Relaxed surfaces of BaHfB2O6 (R-3)

Miller indices refer to the conventional cell with roughly a = 5.2 Å, c = 16.9 Å. A slab's termination, or an adsorbate's site, needn't be the most stable one. Unless it was free, the lattice is the bulk crystal's, which may come from another functional.

A (10-14) slab with OH added as an adsorbate (6 B, 3 Ba, 1 H, 3 Hf and 19 O atoms, net moment 0.8 μB), relaxed in r2SCAN with the first 19 atoms held:
32
Lattice="5.1638 0 0 0 8.2054 0 0 0 24.0459" pbc="T T F"
O 5.005 7.602 6.982
O 1.155 3.895 7.131
B 0.03 0.582 7.543
O 3.921 4.162 7.456
Ba 2.498 6.74 7.592
O 1.325 1.088 7.783
B 0.07 4.417 7.789
Hf 2.59 2.669 7.895
O 4.14 1.369 8.059
O 0.327 5.251 8.853
O 2.322 2.942 9.834
O 3.571 7.02 10.163
O 1.252 7.451 10.463
Ba 0 1.706 10.773
B 2.608 3.95 10.759
Hf 0 5.809 10.773
B 2.556 7.668 10.787
O 3.912 4.166 11.082
O 1.593 4.598 11.383
O 2.85 0.424 11.74
O 4.863 6.178 12.755
O 1.157 2.153 13.229
O 3.974 2.388 13.496
B 0.055 7.136 13.683
B 0.081 2.742 13.827
Ba 2.714 4.923 13.838
Hf 2.668 0.765 13.886
O 1.384 7.359 13.912
O 4.217 7.77 14.345
O 0.304 3.798 14.643
O 2.309 1.401 15.704
H 1.554 1.62 16.247

A (10-14) slab with OH added as an adsorbate (6 B, 3 Ba, 1 H, 3 Hf and 19 O atoms, net moment 1 μB), relaxed in r2SCAN with the first 19 atoms held:
32
Lattice="5.1638 0 0 0 8.2054 0 0 0 24.0459" pbc="T T F"
O 5.005 7.602 6.982
O 1.155 3.895 7.131
B 0.03 0.582 7.543
O 3.921 4.162 7.456
Ba 2.498 6.74 7.592
O 1.325 1.088 7.783
B 0.07 4.417 7.789
Hf 2.59 2.669 7.895
O 4.14 1.369 8.059
O 0.327 5.251 8.853
O 2.322 2.942 9.834
O 3.571 7.02 10.163
O 1.252 7.451 10.463
Ba 0 1.706 10.773
B 2.608 3.95 10.759
Hf 0 5.809 10.773
B 2.556 7.668 10.787
O 3.912 4.166 11.082
O 1.593 4.598 11.383
O 2.846 0.422 11.742
O 4.853 6.208 12.741
O 1.199 2.204 13.27
O 4.016 2.319 13.409
B 0.002 7.137 13.708
B 0.079 2.769 13.804
Hf 2.639 0.768 13.875
Ba 2.683 4.909 13.859
O 1.318 7.406 13.967
O 4.127 7.708 14.38
O 0.142 3.872 14.576
O 2.418 1.576 15.678
H 2.918 1.372 16.469

A (10-14) slab with OH added as an adsorbate (6 B, 3 Ba, 1 H, 3 Hf and 19 O atoms, net moment 1 μB), relaxed in r2SCAN with the first 19 atoms held:
32
Lattice="5.1638 0 0 0 8.2054 0 0 0 24.0459" pbc="T T F"
O 5.005 7.602 6.982
O 1.155 3.895 7.131
B 0.03 0.582 7.543
O 3.921 4.162 7.456
Ba 2.498 6.74 7.592
O 1.325 1.088 7.783
B 0.07 4.417 7.789
Hf 2.59 2.669 7.895
O 4.14 1.369 8.059
O 0.327 5.251 8.853
O 2.322 2.942 9.834
O 3.571 7.02 10.163
O 1.252 7.451 10.463
Ba 0 1.706 10.773
B 2.608 3.95 10.759
Hf 0 5.809 10.773
B 2.556 7.668 10.787
O 3.912 4.166 11.082
O 1.593 4.598 11.383
O 2.852 0.385 11.804
O 4.784 6.221 12.721
O 1.147 2.181 13.095
Hf 2.547 0.684 13.794
Ba 2.876 4.724 13.804
B 5.117 7.064 13.752
O 4.003 2.086 14.034
O 1.293 7.264 14.003
B 0.251 2.338 14.251
O 4.077 7.609 14.465
O 0.493 3.73 14.575
O 0.932 1.419 15.272
H 0.339 0.682 15.482

A (10-14) slab (6 B, 3 Ba, 3 Hf and 18 O atoms), relaxed in r2SCAN with the first 19 atoms held:
30
Lattice="5.1638 0 0 0 8.2054 0 0 0 24.0459" pbc="T T F"
O 5.005 7.602 6.982
O 1.155 3.895 7.131
B 0.03 0.582 7.543
O 3.921 4.162 7.456
Ba 2.498 6.74 7.592
O 1.325 1.088 7.783
B 0.07 4.417 7.789
Hf 2.59 2.669 7.895
O 4.14 1.369 8.059
O 0.327 5.251 8.853
O 2.322 2.942 9.834
O 3.571 7.02 10.163
O 1.252 7.451 10.463
Ba 0 1.706 10.773
B 2.608 3.95 10.759
Hf 0 5.809 10.773
B 2.556 7.668 10.787
O 3.912 4.166 11.082
O 1.593 4.598 11.383
O 2.845 0.471 11.71
O 4.834 6.368 12.693
O 1.065 2.067 13.505
Hf 2.592 0.743 13.65
O 3.873 2.317 13.734
B 5.102 7.202 13.754
Ba 2.68 4.865 13.95
B 5.156 2.837 14
O 1.253 7.462 14.073
O 4.024 7.725 14.424
O 0.155 4.025 14.569

A (10-14) slab (6 B, 3 Ba, 3 Hf and 18 O atoms), relaxed in HSE06+D4 with the first 19 atoms held:
30
Lattice="5.1638 0 0 0 8.2054 0 0 0 24.0459" pbc="T T F"
O 5.005 7.602 6.982
O 1.155 3.895 7.131
B 0.03 0.582 7.543
O 3.921 4.162 7.456
Ba 2.498 6.74 7.592
O 1.325 1.088 7.783
B 0.07 4.417 7.789
Hf 2.59 2.669 7.895
O 4.14 1.369 8.059
O 0.327 5.251 8.853
O 2.322 2.942 9.834
O 3.571 7.02 10.163
O 1.252 7.451 10.463
Ba 0 1.706 10.773
B 2.608 3.95 10.759
Hf 0 5.809 10.773
B 2.556 7.668 10.787
O 3.912 4.166 11.082
O 1.593 4.598 11.383
O 2.847 0.468 11.705
O 4.827 6.355 12.691
O 0.999 2.009 13.453
Hf 2.569 0.734 13.64
B 5.096 7.195 13.741
O 3.822 2.327 13.761
Ba 2.674 4.861 13.934
B 5.129 2.807 13.982
O 1.246 7.441 14.065
O 4.02 7.733 14.395
O 0.178 3.986 14.54

A (10-14) slab with OH added as an adsorbate (6 B, 3 Ba, 1 H, 3 Hf and 19 O atoms, net moment 1 μB), relaxed in HSE06+D4 with the first 19 atoms held:
32
Lattice="5.1638 0 0 0 8.2054 0 0 0 24.0459" pbc="T T F"
O 5.005 7.602 6.982
O 1.155 3.895 7.131
B 0.03 0.582 7.543
O 3.921 4.162 7.456
Ba 2.498 6.74 7.592
O 1.325 1.088 7.783
B 0.07 4.417 7.789
Hf 2.59 2.669 7.895
O 4.14 1.369 8.059
O 0.327 5.251 8.853
O 2.322 2.942 9.834
O 3.571 7.02 10.163
O 1.252 7.451 10.463
Ba 0 1.706 10.773
B 2.608 3.95 10.759
Hf 0 5.809 10.773
B 2.556 7.668 10.787
O 3.912 4.166 11.082
O 1.593 4.598 11.383
O 2.858 0.426 11.736
O 4.887 6.1 12.798
O 1.094 2.102 13.238
O 3.915 2.475 13.589
Ba 2.676 4.967 13.744
B 0.083 7.124 13.653
Hf 2.665 0.767 13.86
B 0.048 2.661 13.88
O 1.413 7.332 13.869
O 4.261 7.819 14.261
O 0.414 3.612 14.809
O 2.286 1.27 15.711
H 1.557 1.339 16.319
